Relaxed structures from a DFT study of interstitial Ni in In3AlAs4 (P-43m)

They can include metastable forms and reference structures, such as a clean host or a free molecule. Learned potentials proposed many of the starting structures, and made any amorphous part.

A periodic cell (Al6As24In18Ni, charge +2, atomic moments summing to 1.5 μB), relaxed in r2SCAN+rVV10:
49
Lattice="-5.9727 -5.9727 5.9727 -5.9727 5.9727 5.9727 -5.9727 0 -11.9455" pbc="T T T"
As -7.383 1.435 -7.435
In -8.937 -2.793 -6.02
Al -5.969 0.071 -5.951
In -8.99 2.961 -6.038
As -10.491 -4.562 -4.581
As -13.335 -1.433 -4.567
As -7.352 -1.394 -4.528
As -10.501 1.436 -4.532
As -4.52 1.477 -4.544
In -8.925 0.035 -2.99
In -2.981 0.009 -2.988
In -11.867 3.08 -3.04
In -11.932 -2.926 -2.947
As -13.36 1.419 -1.466
As -10.452 -1.413 -1.435
As -4.527 -1.409 -1.432
As -7.393 1.458 -1.433
As -10.531 4.552 -1.367
In -8.914 -2.958 0.022
Al -11.832 0.027 -0.002
Al -5.95 0.019 -0.01
In -8.918 2.999 0.021
Ni -14.474 0.468 0.445
As -13.359 -1.443 1.389
As -7.364 -1.407 1.426
As -1.429 -1.411 1.411
As -10.477 1.448 1.442
As -4.526 1.452 1.4
As -7.392 4.58 1.425
In -2.984 0.023 2.944
In -5.989 2.972 2.934
In -5.957 -2.989 2.965
In -8.916 0 2.982
In -11.901 3.002 2.983
In -11.848 -2.982 3.071
In -14.892 -0.021 3.154
As -7.383 -4.527 4.524
As -4.568 -1.377 4.503
As -7.387 1.448 4.528
As -4.562 4.519 4.493
As -10.475 -1.375 4.567
As -13.318 1.469 4.561
In -8.942 2.99 5.939
Al -5.983 5.948 5.909
In -8.935 -2.987 5.955
Al -11.916 0.025 6
Al -5.974 0.04 5.967
As -10.479 1.457 7.398
In -8.98 -0.047 8.906

A periodic cell (Al6As24In18Ni, charge +4), relaxed in r2SCAN+rVV10:
49
Lattice="-5.9727 -5.9727 5.9727 -5.9727 5.9727 5.9727 -5.9727 0 -11.9455" pbc="T T T"
As -7.398 1.373 -7.448
In -8.991 2.889 -6.009
In -8.872 -2.833 -5.946
Al -11.965 -0.014 -5.941
Al -5.987 0.057 -5.935
As -10.487 -4.679 -4.635
As -4.545 1.492 -4.553
As -13.325 -1.515 -4.546
As -7.336 -1.393 -4.468
As -10.541 1.393 -4.497
As -13.399 4.514 -4.514
In -8.942 0.038 -2.958
In -3.01 0.008 -3.003
In -11.877 3.058 -2.999
In -11.904 -2.985 -2.929
As -10.476 -1.418 -1.396
As -4.51 -1.399 -1.409
As -13.406 1.339 -1.422
As -7.389 1.458 -1.416
As -10.52 4.557 -1.349
In -8.921 -2.961 0.038
Al -5.96 -0.004 -0.007
In -8.902 3.006 0.025
Al -11.821 0.048 0.085
Ni -14.461 0.488 0.492
As -13.413 -1.441 1.351
As -4.546 1.417 1.427
As -7.336 -1.436 1.46
As -10.43 1.475 1.488
As -7.371 4.577 1.466
In -5.967 -3.051 2.998
In -8.88 -0.001 2.985
In -3.026 -0.022 2.967
In -5.997 2.933 2.96
In -11.871 3.003 3.021
In -11.832 -2.98 3.107
In -14.821 -0.007 3.178
As -7.413 -4.566 4.545
As -4.545 4.478 4.516
As -4.573 -1.455 4.559
As -10.447 -1.357 4.575
As -7.379 1.431 4.581
As -13.281 1.485 4.612
Al -6.036 5.867 5.897
In -8.963 -3.018 5.972
Al -11.909 -0.003 6.017
In -8.97 2.97 5.961
As -10.473 1.42 7.426
In -8.966 -0.095 8.912

A periodic cell (Al6As24In18Ni, charge +4, atomic moments summing to 2.8 μB), relaxed in r2SCAN+rVV10:
49
Lattice="-5.9727 -5.9727 5.9727 -5.9727 5.9727 5.9727 -5.9727 0 -11.9455" pbc="T T T"
As -7.38 -1.384 -10.493
As -7.467 1.372 -7.345
In -8.941 -3.031 -6.11
Al -11.941 0 -5.972
Al -5.979 -0.029 -5.963
In -8.995 3 -5.977
As -10.537 1.447 -4.555
As -10.449 -4.472 -4.456
As -7.476 -1.523 -4.464
As -4.583 1.365 -4.492
In -12.107 -3.026 -2.952
Ni -8.964 -2.999 -2.975
In -8.954 0.12 -3
In -11.949 2.988 -3.003
In -5.969 2.984 -2.97
In -2.945 -0.003 -2.943
As -10.461 -1.523 -1.495
As -13.34 1.379 -1.483
As -16.494 -1.373 -1.407
As -4.525 -1.42 -1.404
As -7.389 1.443 -1.419
As -10.541 4.514 -1.402
Al -11.933 -0.004 -0.013
Al -5.984 0 0
In -8.915 3.007 0.003
In -8.986 -3.037 0.127
As -13.339 -1.459 1.393
As -7.395 -1.437 1.428
As -10.45 1.391 1.375
As -4.571 1.448 1.427
As -7.389 4.605 1.406
In -5.968 -2.998 2.981
In -14.927 -0.133 2.983
In -8.922 0.003 2.997
In -3.027 -0.002 2.962
In -11.777 2.962 2.957
In -5.973 3.025 2.986
As -10.533 -1.388 4.515
As -4.553 -1.427 4.544
As -7.375 1.441 4.541
As -13.435 1.503 4.453
As -7.395 -4.498 4.573
Al -5.988 -5.937 5.98
In -9.012 -2.971 5.965
Al -11.919 0.038 5.962
In -8.899 3.002 5.972
As -7.414 -1.43 7.384
As -10.51 1.474 7.372
In -8.993 -0.006 8.916

A periodic cell (Al6As24In18Ni), relaxed in r2SCAN+rVV10:
49
Lattice="-5.9727 -5.9727 5.9727 -5.9727 5.9727 5.9727 -5.9727 0 -11.9455" pbc="T T T"
As -7.384 1.433 -7.432
In -8.937 -2.896 -5.982
Al -11.947 -0.003 -5.959
Al -5.97 0.04 -5.962
In -8.975 2.948 -5.989
As -10.492 -4.583 -4.583
As -13.346 -1.471 -4.552
As -7.383 -1.384 -4.524
As -10.536 1.431 -4.518
As -4.559 1.475 -4.528
In -11.875 -2.992 -2.992
In -8.96 0.021 -2.97
In -3.019 0.001 -2.996
In -11.943 3.041 -2.98
As -13.37 1.408 -1.465
As -10.505 -1.416 -1.413
As -4.562 -1.447 -1.448
As -7.391 1.441 -1.427
As -10.513 4.547 -1.39
In -8.95 -2.964 0.023
Al -11.934 0.018 0.017
Al -5.964 -0.005 -0.008
In -8.937 2.983 0.016
Ni -14.291 0.611 0.594
As -13.389 -1.462 1.401
As -7.383 -1.42 1.445
As -1.44 -1.423 1.41
As -10.484 1.422 1.439
As -4.549 1.429 1.423
As -7.407 4.557 1.439
In -5.972 -3.002 2.989
In -11.931 -2.937 3.034
In -8.929 0.013 3.001
In -2.983 0.009 2.972
In -11.963 2.96 2.957
In -5.976 2.988 2.981
In -14.907 -0.002 3.071
As -7.413 -4.559 4.523
As -4.551 -1.416 4.526
As -10.489 -1.397 4.57
As -13.357 1.45 4.586
As -7.388 1.438 4.557
Al -5.97 5.96 5.945
In -8.951 -3.006 5.969
Al -11.935 0.012 6.002
In -8.969 2.989 5.963
As -10.497 1.429 7.415
In -8.941 -0.033 8.933
As -10.502 -1.442 10.501

A periodic cell (Al6As24In18Ni, charge -2), relaxed in r2SCAN+rVV10:
49
Lattice="-5.9727 -5.9727 5.9727 -5.9727 5.9727 5.9727 -5.9727 0 -11.9455" pbc="T T T"
As -7.374 1.464 -7.494
As -10.5 4.512 -7.405
Al -11.946 0.01 -5.954
Al -5.949 0.136 -5.984
In -8.954 2.911 -5.975
In -8.863 -2.804 -5.925
As -10.463 -4.629 -4.635
As -13.331 -1.476 -4.565
As -7.345 -1.192 -4.507
As -10.549 1.434 -4.505
In -11.81 -3.018 -3.053
In -14.885 -0.054 -2.996
In -12.006 2.994 -2.976
In -3.123 -0.07 -2.921
In -8.963 0.084 -2.91
As -4.792 -1.602 -1.617
As -10.523 -1.404 -1.404
As -13.392 1.389 -1.441
As -7.351 1.488 -1.403
As -10.563 4.531 -1.389
Al -5.892 -0.035 -0.057
In -8.909 -2.899 0.042
In -8.888 3.043 0.018
Al -11.896 0.105 0.109
Ni -14.038 0.905 0.887
As -10.467 -4.464 1.426
As -13.443 -1.439 1.392
As -1.477 -1.449 1.39
As -4.529 1.435 1.411
As -7.311 -1.401 1.476
As -10.288 1.412 1.453
As -7.393 4.585 1.499
In -12.572 2.355 2.351
In -5.949 -3.048 2.989
In -11.954 -2.936 2.955
In -2.987 -0.004 2.967
In -5.973 2.969 2.986
In -8.851 -0.011 3.066
In -14.896 0.022 3.16
As -7.438 -4.595 4.51
As -4.56 -1.42 4.537
As -10.508 -1.408 4.562
As -7.385 1.478 4.614
As -13.327 1.436 4.731
In -8.937 -2.996 5.949
In -9.08 3.083 5.881
Al -5.999 5.944 5.952
Al -11.9 0.001 6.073
As -10.433 1.42 7.424

A periodic cell (Al6As24In18Ni, charge -1, atomic moments summing to 0.5 μB), relaxed in r2SCAN+rVV10:
49
Lattice="-5.9727 -5.9727 5.9727 -5.9727 5.9727 5.9727 -5.9727 0 -11.9455" pbc="T T T"
As -7.38 1.464 -7.452
In -8.936 -2.807 -5.981
Al -5.949 0.102 -5.974
In -8.952 2.97 -5.973
Al -11.945 0.025 -5.948
As -10.44 -4.599 -4.598
As -13.339 -1.447 -4.544
As -7.39 -1.259 -4.541
As -10.521 1.446 -4.512
As -4.506 1.487 -4.531
In -11.852 -3.014 -3.044
In -14.894 -0.026 -2.967
In -11.989 3.006 -2.993
In -3.105 -0.07 -2.909
In -8.956 0.066 -2.922
As -4.781 -1.611 -1.62
As -10.506 -1.437 -1.436
As -13.365 1.414 -1.414
As -7.359 1.475 -1.408
As -10.563 4.518 -1.383
Al -5.902 -0.049 -0.065
In -8.926 -2.923 0.042
Al -11.863 0.039 0.041
In -8.891 3.037 0.02
Ni -14.024 0.9 0.873
As -13.393 -1.414 1.41
As -1.466 -1.427 1.398
As -10.324 1.377 1.414
As -4.533 1.423 1.405
As -7.341 -1.403 1.459
As -7.396 4.587 1.492
In -12.473 2.437 2.436
In -5.98 -3.046 2.976
In -11.933 -2.94 2.984
In -2.983 0.012 2.977
In -5.973 2.965 2.974
In -8.867 -0.008 3.065
In -14.918 -0.013 3.155
As -7.43 -4.584 4.532
As -4.593 -1.404 4.51
As -4.536 4.523 4.534
As -10.498 -1.41 4.571
As -7.389 1.483 4.606
As -13.354 1.413 4.696
In -9.067 3.084 5.888
In -8.934 -2.991 5.973
Al -5.97 5.96 5.962
Al -11.893 0.001 6.06
As -10.439 1.435 7.427

A periodic cell (Al6As24In18Ni, charge +1, atomic moments summing to 0.8 μB), relaxed in r2SCAN+rVV10:
49
Lattice="-5.9727 -5.9727 5.9727 -5.9727 5.9727 5.9727 -5.9727 0 -11.9455" pbc="T T T"
As -7.385 1.427 -7.44
In -8.91 -2.824 -6.014
Al -5.966 0.055 -5.966
In -8.971 2.962 -6.026
As -10.491 -4.563 -4.607
As -13.33 -1.454 -4.562
As -4.536 1.483 -4.551
As -7.353 -1.38 -4.522
As -10.499 1.429 -4.547
In -11.9 -2.974 -2.972
In -8.931 0.035 -2.986
In -2.996 0.017 -3.006
In -11.882 3.036 -3.019
As -13.381 1.433 -1.468
As -10.481 -1.401 -1.439
As -4.533 -1.413 -1.443
As -7.389 1.464 -1.431
As -10.517 4.561 -1.398
In -8.937 -2.944 0.013
Al -11.894 0.023 0.013
Al -5.952 0.017 -0.014
In -8.93 3.007 0.011
Ni -14.402 0.58 0.551
As -13.365 -1.455 1.384
As -7.363 -1.413 1.43
As -10.477 1.443 1.431
As -4.534 1.45 1.407
As -7.393 4.573 1.427
In -2.979 0.016 2.944
In -11.876 -2.957 3.048
In -5.957 -2.998 2.977
In -8.911 0.017 2.977
In -11.915 2.988 2.974
In -5.973 2.991 2.961
In -14.856 -0.022 3.104
As -7.403 -4.539 4.519
As -4.554 -1.389 4.506
As -7.384 1.45 4.539
As -10.475 -1.373 4.557
As -13.331 1.475 4.576
In -8.953 2.997 5.949
Al -5.984 5.954 5.922
In -8.942 -2.984 5.957
Al -11.922 0.025 5.993
Al -5.97 0.018 5.968
As -10.484 1.445 7.399
As -7.396 4.542 7.388
In -8.946 -0.03 8.908
As -10.507 -1.431 10.481

A periodic cell (Al6As24In18Ni, charge +3, atomic moments summing to 1 μB), relaxed in r2SCAN+rVV10:
49
Lattice="-5.9727 -5.9727 5.9727 -5.9727 5.9727 5.9727 -5.9727 0 -11.9455" pbc="T T T"
As -7.394 1.385 -7.436
In -8.944 -2.908 -5.979
Al -5.972 -0.004 -5.977
In -8.953 2.856 -5.974
As -10.526 -4.567 -4.566
As -4.551 1.447 -4.582
As -7.365 -1.428 -4.531
As -10.523 1.384 -4.511
In -11.985 -2.964 -2.955
In -8.917 -0.014 -2.982
In -3.03 0.01 -2.989
In -11.915 3.007 -3.032
In -5.914 2.941 -2.948
As -10.47 -1.451 -1.457
As -4.555 -1.421 -1.429
As -13.376 1.377 -1.385
As -7.407 1.447 -1.429
As -10.528 4.508 -1.4
As -16.457 -1.38 -1.35
In -8.938 -2.988 -0.003
Al -11.796 0.006 -0.009
Al -5.973 0.003 0.001
Al -0.111 -0.001 0.003
Ni -14.957 0.067 0.015
In -8.923 2.993 0.026
As -13.406 -1.356 1.323
As -7.388 -1.433 1.426
As -10.466 1.446 1.448
As -4.536 1.446 1.423
As -1.47 -1.444 1.451
As -7.393 4.589 1.452
In -6.012 2.954 2.946
In -5.993 -3.007 2.981
In -8.903 0.011 2.981
In -3.025 -0.01 2.978
In -11.92 2.966 2.993
In -14.921 -0.036 3.068
As -7.436 -4.538 4.523
As -10.521 -1.376 4.515
As -4.572 -1.434 4.53
As -13.363 1.44 4.544
As -7.383 1.451 4.571
In -8.987 -2.988 5.937
Al -11.944 0.008 5.975
Al -5.969 -0.006 5.969
In -8.976 2.985 5.962
As -7.394 -1.457 7.366
As -10.523 1.444 7.4
In -8.957 -0.027 8.869

A periodic cell (Al6As24In18Ni, charge +2, atomic moments summing to 1.6 μB), relaxed in r2SCAN+rVV10:
49
Lattice="-5.9727 -5.9727 5.9727 -5.9727 5.9727 5.9727 -5.9727 0 -11.9455" pbc="T T T"
As -7.409 1.405 -7.398
In -9.073 -3.019 -5.969
Al -5.976 0.02 -5.953
In -8.948 2.974 -5.986
As -7.376 -1.51 -4.56
As -10.474 1.394 -4.559
As -10.543 -4.584 -4.488
As -13.334 -1.436 -4.541
As -4.53 1.401 -4.515
In -11.94 2.954 -3.091
In -11.955 -3.002 -2.954
In -8.943 -0.027 -2.979
In -2.964 -0.009 -2.968
In -5.969 -3.016 -2.863
As -7.368 1.4 -1.45
As -10.496 -1.452 -1.436
As -16.451 -1.4 -1.405
As -4.524 -1.417 -1.411
As -13.346 1.448 -1.375
As -10.506 4.528 -1.413
Ni -11.794 2.941 -0.131
In -8.984 -3.001 0.027
Al -11.926 -0.068 0.002
Al -5.949 0.006 0.017
Al -0.003 0.003 0
In -8.829 2.961 0.028
As -13.339 -1.49 1.424
As -7.39 -1.443 1.403
As -1.433 -1.425 1.423
As -10.547 1.448 1.426
As -4.521 1.442 1.431
As -7.361 4.548 1.463
In -14.844 -0.01 2.925
In -11.9 -2.999 3.007
In -5.989 -2.991 2.993
In -8.861 -0.033 3.017
In -2.984 -0.004 2.979
In -5.916 2.996 3.002
As -10.504 -1.398 4.535
As -4.554 -1.426 4.526
As -7.401 -4.539 4.555
As -13.409 1.393 4.593
As -7.375 1.464 4.551
In -8.949 -2.968 5.97
Al -11.925 -0.001 5.991
Al -5.964 -0.001 5.963
In -8.954 2.986 5.974
As -10.51 1.454 7.409
In -8.973 -0.039 8.893

A periodic cell (Al6As24In18Ni, charge +1, atomic moments summing to 0.9 μB), relaxed in r2SCAN+rVV10:
49
Lattice="-5.9727 -5.9727 5.9727 -5.9727 5.9727 5.9727 -5.9727 0 -11.9455" pbc="T T T"
Al -5.977 -0.003 -11.931
In -8.933 -0.014 -8.961
As -7.331 1.403 -7.446
Ni -11.454 2.492 -6.449
In -8.954 -3.017 -5.986
Al -11.885 -0.068 -6
Al -5.917 -0.016 -5.995
In -8.82 2.946 -5.991
As -7.356 -1.464 -4.599
As -4.5 1.418 -4.565
As -10.488 -4.571 -4.549
As -10.516 1.402 -4.525
As -13.367 4.512 -4.548
In -11.881 -2.984 -3.011
In -14.854 -0.048 -3.014
In -8.829 -0.031 -3.001
In -2.967 -0.019 -2.993
In -11.953 2.97 -2.963
As -10.467 -1.409 -1.472
As -4.534 -1.449 -1.453
As -10.483 4.522 -1.454
As -13.364 1.394 -1.422
As -7.347 1.449 -1.444
In -8.935 -2.993 -0.035
Al -11.9 -0.014 -0.019
Al -5.947 -0.018 -0.029
In -8.947 2.961 -0.026
As -7.354 -1.461 1.402
As -13.328 -1.435 1.422
As -10.483 1.416 1.419
As -4.498 1.391 1.393
As -7.407 4.54 1.39
In -8.924 -0.048 2.931
In -5.93 2.986 2.852
In -11.883 -2.99 2.962
In -5.957 -3.027 2.974
In -14.902 -0.023 2.973
In -11.925 2.961 2.966
As -7.386 -4.567 4.532
As -4.512 -1.47 4.508
As -10.476 -1.424 4.53
As -13.353 1.415 4.522
As -7.405 1.446 4.55
As -4.554 4.528 4.554
In -8.942 -3.009 5.937
Al -11.926 -0.012 5.95
In -9.002 2.977 5.997
As -7.367 -1.473 7.365
As -10.502 1.369 7.426

A periodic cell (Al6As24In18Ni, charge +1, atomic moments summing to 0.9 μB), relaxed in r2SCAN+rVV10:
49
Lattice="-5.9727 -5.9727 5.9727 -5.9727 5.9727 5.9727 -5.9727 0 -11.9455" pbc="T T T"
As -7.401 1.404 -7.426
As -10.527 4.52 -7.38
In -9.059 -3.042 -5.993
Al -5.973 -0.004 -5.993
In -8.946 2.95 -5.994
As -7.387 -1.485 -4.595
As -10.484 1.378 -4.569
As -10.538 -4.59 -4.513
As -4.555 1.397 -4.537
In -11.926 2.965 -3.071
In -11.962 -2.994 -2.994
In -8.991 -0.058 -2.965
In -2.989 -0.025 -2.992
In -5.979 2.965 -3
In -6.007 -3.016 -2.895
As -13.364 1.439 -1.463
As -7.395 1.381 -1.463
As -10.549 -1.456 -1.409
As -4.542 -1.443 -1.424
As -10.546 4.47 -1.41
In -8.993 -3.009 0.019
Al -11.995 -0.023 0.017
Al -5.975 -0.015 0.001
Al -0.021 -0.009 -0.007
In -8.934 2.926 0.001
Ni -12.087 2.593 0.339
As -13.399 -1.462 1.431
As -7.41 -1.454 1.411
As -4.546 1.398 1.442
As -7.412 4.511 1.431
As -10.464 1.358 1.481
In -5.995 -3.006 2.982
In -14.946 -0.056 3.003
In -2.985 -0.035 2.983
In -5.966 2.971 2.978
In -8.892 -0.107 3.078
As -7.42 -4.557 4.539
As -4.57 -1.441 4.527
As -10.545 -1.469 4.565
As -13.419 1.39 4.57
As -7.393 1.432 4.551
In -8.974 -3.02 5.989
Al -11.962 -0.024 5.986
Al -5.982 -0.018 5.97
In -8.973 2.96 5.971
As -7.411 -1.438 7.401
As -10.537 1.423 7.401
As -7.415 4.526 7.381
In -9.02 -0.054 8.935

A periodic cell (Al6As24In18Ni), relaxed in r2SCAN+rVV10:
49
Lattice="-5.9727 -5.9727 5.9727 -5.9727 5.9727 5.9727 -5.9727 0 -11.9455" pbc="T T T"
As -7.398 1.432 -7.428
In -8.949 -2.991 -5.984
Al -11.927 -0.001 -5.985
Al -5.982 0.003 -5.99
In -8.941 2.983 -5.974
Al -11.943 5.967 -5.97
As -10.519 -4.531 -4.556
As -7.398 -1.429 -4.563
As -10.494 1.42 -4.549
As -4.56 1.414 -4.546
As -13.356 4.528 -4.546
In -11.95 -2.969 -3.005
In -8.942 -0.009 -2.988
In -2.973 -0.003 -3.009
In -11.929 2.973 -2.995
In -14.934 -0.026 -2.94
As -4.517 -1.455 -1.45
As -7.37 1.424 -1.46
As -10.504 -1.437 -1.439
As -13.358 1.429 -1.432
As -10.513 4.518 -1.41
In -8.991 -3.029 -0.018
Al -11.927 -0.002 -0.008
Al -5.939 -0.005 -0.037
In -8.916 2.964 -0.013
Ni -6.437 -3.534 0.461
As -13.378 -1.407 1.426
As -7.351 -1.445 1.38
As -10.46 1.397 1.405
As -4.518 1.42 1.404
As -7.39 4.536 1.419
In -11.898 2.988 2.919
In -5.962 2.964 2.949
In -11.94 -2.965 2.966
In -5.96 -3.028 3.03
In -8.943 -0.061 2.977
In -14.98 -0.017 2.984
In -2.976 -0.009 2.966
As -10.529 -1.421 4.548
As -4.53 -1.435 4.527
As -13.331 1.431 4.464
As -7.373 1.397 4.498
As -4.563 4.513 4.547
As -7.412 -4.565 4.559
In -8.909 2.966 5.94
In -8.953 -2.971 5.962
Al -11.956 0.019 5.98
As -7.408 -1.406 7.393
As -10.459 1.419 7.374

A periodic cell (Al6As24In18Ni, charge +4), relaxed in r2SCAN+rVV10:
49
Lattice="-5.9727 -5.9727 5.9727 -5.9727 5.9727 5.9727 -5.9727 0 -11.9455" pbc="T T T"
As -7.425 1.433 -7.419
In -9.087 -3.038 -5.965
Al -5.955 0.128 -5.965
In -8.976 2.959 -5.984
As -7.32 -1.497 -4.632
As -10.553 -4.616 -4.487
As -13.344 -1.387 -4.534
As -10.485 1.383 -4.548
As -4.49 1.429 -4.502
As -13.369 4.527 -4.526
In -11.978 -3.006 -3.006
In -8.964 -0.021 -2.969
In -2.942 -0.01 -2.968
In -11.927 2.954 -3.034
As -10.474 -1.531 -1.47
As -7.338 1.362 -1.471
As -16.46 -1.395 -1.397
As -4.507 -1.432 -1.437
As -13.269 1.43 -1.291
As -10.542 4.517 -1.347
In -8.93 -3.012 0.02
Al -11.931 -0.227 0.001
Al -5.922 -0.011 0.005
Al -0.02 -0.012 0.004
In -8.825 2.927 -0.004
Ni -11.902 3.009 -0.028
As -10.608 1.428 1.314
As -7.398 -1.406 1.399
As -4.51 1.441 1.411
As -7.368 4.541 1.438
As -13.379 -1.542 1.465
In -14.865 -0.01 2.948
In -11.883 -3.001 3.023
In -6.002 -2.958 3.012
In -8.855 -0.012 3.044
In -2.978 -0.005 2.969
In -5.898 3 2.974
In -11.929 2.951 3.071
As -10.513 -1.372 4.538
As -4.541 -1.406 4.539
As -7.36 1.491 4.541
As -7.393 -4.528 4.564
As -13.386 1.379 4.572
In -8.947 -2.95 5.969
Al -11.921 0.014 6.002
Al -5.968 0.018 5.962
In -8.943 2.986 5.974
As -10.527 1.496 7.413
In -9.026 -0.014 8.893

A periodic cell (Al6As24In18Ni, charge +1, atomic moments summing to 0.9 μB), relaxed in r2SCAN+rVV10:
49
Lattice="-5.9727 -5.9727 5.9727 -5.9727 5.9727 5.9727 -5.9727 0 -11.9455" pbc="T T T"
In -8.949 -0.007 -8.954
As -7.403 1.419 -7.392
In -9.029 -3.007 -5.964
Al -11.944 -0.002 -5.968
Al -5.963 0.019 -5.955
In -8.957 2.973 -5.979
Al -11.947 5.964 -5.958
As -7.36 -1.494 -4.576
As -10.528 -4.574 -4.499
As -13.357 -1.44 -4.54
As -10.482 1.399 -4.546
As -4.529 1.418 -4.515
As -13.37 4.533 -4.53
In -11.952 -2.996 -2.967
In -8.932 -0.037 -2.995
In -2.963 -0.008 -2.976
In -11.914 2.961 -3.031
In -5.959 -2.998 -2.912
As -7.375 1.405 -1.451
As -16.481 -1.427 -1.41
As -10.502 -1.44 -1.436
As -4.519 -1.422 -1.414
As -13.38 1.432 -1.411
As -10.505 4.571 -1.419
Ni -11.743 2.892 -0.174
In -8.979 -2.994 0.017
Al -11.926 -0.028 -0.004
Al -5.951 0.003 0.01
In -8.885 2.944 0.012
As -13.351 -1.464 1.416
As -7.389 -1.441 1.412
As -4.522 1.431 1.435
As -7.383 4.538 1.439
As -10.532 1.415 1.451
In -11.917 -2.985 2.995
In -5.975 -2.991 2.997
In -14.852 0.002 2.953
In -8.877 -0.032 3.023
In -5.941 2.988 2.989
As -10.506 -1.411 4.542
As -4.55 -1.424 4.54
As -7.393 -4.547 4.555
As -13.382 1.419 4.581
As -7.38 1.457 4.555
In -8.95 -2.985 5.969
Al -11.929 0 5.989
In -8.953 2.983 5.988
As -10.509 1.437 7.418
In -8.974 -0.04 8.936

A periodic cell (Al12As48In36Ni, charge +2, atomic moments summing to 1.6 μB), relaxed in r2SCAN+rVV10:
97
Lattice="5.9727 11.9455 5.9727 5.9727 5.9727 -11.9455 -5.9727 11.9455 -5.9727" pbc="T T T"
As 1.422 19.341 -16.492
In 2.985 11.939 -14.925
In 2.969 17.904 -14.937
In 2.98 23.87 -14.928
As 4.537 13.366 -13.368
As 1.418 16.471 -13.375
As 4.53 19.328 -13.377
As 4.532 25.285 -13.36
Al -0.002 17.908 -11.96
In 2.98 20.892 -11.963
Al 0.014 11.928 -11.943
Al 5.955 11.935 -11.944
In 2.979 14.924 -11.947
Al 5.95 17.909 -11.941
Al 5.975 29.847 -11.934
As 4.541 10.495 -10.527
As 7.372 13.343 -10.487
As 1.425 13.368 -10.521
As -1.405 16.49 -10.502
As 4.538 16.477 -10.517
As 1.442 19.319 -10.529
As 4.556 22.421 -10.524
As 7.397 25.304 -10.509
In 2.993 5.967 -8.961
In 0.02 8.939 -8.955
In 5.968 8.949 -8.964
In -2.98 11.948 -8.952
In 2.983 11.931 -8.976
In 5.945 14.922 -8.951
In 2.983 17.897 -8.959
In 5.993 20.886 -8.952
In 3.033 23.917 -9.017
In 5.965 26.858 -8.957
In 0.003 14.908 -8.948
In 8.926 17.94 -8.938
As 4.546 7.394 -7.404
As 1.43 10.513 -7.408
As 7.394 10.503 -7.402
As -1.424 13.361 -7.392
As 4.533 13.354 -7.405
As 1.439 16.469 -7.401
As 7.407 16.457 -7.404
As 4.56 19.311 -7.415
As 1.402 22.444 -7.375
As 7.407 22.447 -7.4
As 4.531 25.301 -7.377
In 2.986 2.999 -5.966
In 2.989 8.957 -5.996
Al -0.002 11.921 -5.971
Al 5.972 11.934 -5.987
In -2.98 14.911 -5.968
In 2.981 14.9 -5.97
In 8.969 14.921 -5.959
Al -0.01 17.843 -5.974
Al 5.992 17.904 -5.968
Ni 0.065 20.852 -5.973
In 3.087 20.917 -5.986
In 8.961 20.882 -5.983
As 1.417 7.427 -4.555
As 4.526 10.531 -4.556
As 4.551 16.468 -4.566
As 1.425 19.339 -4.552
As -1.439 10.51 -4.544
As 1.419 13.356 -4.545
As 7.383 13.364 -4.543
As -1.435 16.467 -4.525
As 10.519 16.477 -4.539
As 7.409 19.332 -4.548
As 4.566 22.468 -4.518
In 5.963 8.945 -3.08
In 0.01 3.004 -2.985
In 2.939 5.945 -3.042
In -0.028 8.952 -2.983
In 2.981 11.951 -2.984
In -0.004 14.901 -2.981
In 5.981 14.938 -2.976
In 3.031 17.864 -2.958
In -0.009 20.909 -2.896
As 1.447 4.553 -1.405
As 4.566 7.42 -1.385
As 1.404 10.532 -1.445
As 4.537 13.381 -1.436
As 1.418 16.476 -1.433
As 7.408 16.493 -1.426
As 4.548 19.345 -1.425
As 1.451 22.467 -1.411
In 2.866 8.942 -0.001
Al 5.979 12.013 0.001
In 2.998 14.943 0.003
Al 0.012 17.904 0.01
Al 5.976 17.907 0.001
In 2.987 20.884 0.016
As 4.58 10.474 1.379
As 1.435 13.364 1.404
As 7.416 13.384 1.445
As 4.549 16.494 1.435
As 4.57 13.356 4.527
